Relaxed crystal structures

Al5C3N (P63/mmc), no spin, relaxed in r2SCAN:
{"group": "P6_3/mmc", "cell": {"a": 3.326, "c": 20.781}, "sites": [["Al", "2c", "1/3", "2/3", 0.25], ["Al", "4e", 0, 0, 0.1541], ["Al", "4f", "1/3", "2/3", 0.0479], ["C", "2a", 0, 0, 0], ["C", "4f", "1/3", "2/3", 0.1401], ["N", "2b", 0, 0, 0.25]]}

Ba3Ir(CN)3 (P63/m), relaxed in r2SCAN:
{"group": "P6_3/m", "cell": {"a": 9.267, "c": 5.795}, "sites": [["Ba", "6h", 0.3758, 0.0715, 0.25], ["Ir", "2c", "1/3", "2/3", 0.25], ["C", "6h", 0.1477, 0.6994, 0.25], ["N", "6h", 0.0303, 0.7261, 0.25]]}

Rb2BaPt2(CN)8 (P4/mmm), relaxed in r2SCAN:
{"group": "P4/mmm", "cell": {"a": 7.813, "c": 6.982}, "sites": [["Rb", "2e", 0, 0.5, 0.5], ["Ba", "1a", 0, 0, 0], ["Pt", "2h", 0.5, 0.5, 0.2447], ["C", "8r", 0.321, 0.321, 0.2416], ["N", "8r", 0.2158, 0.2158, 0.238]]}

Ba3Rh(CN)3 (P63/m), relaxed in r2SCAN:
{"group": "P6_3/m", "cell": {"a": 9.267, "c": 5.819}, "sites": [["Ba", "6h", 0.3755, 0.0687, 0.25], ["Rh", "2c", "1/3", "2/3", 0.25], ["C", "6h", 0.1458, 0.6981, 0.25], ["N", "6h", 0.0287, 0.7245, 0.25]]}
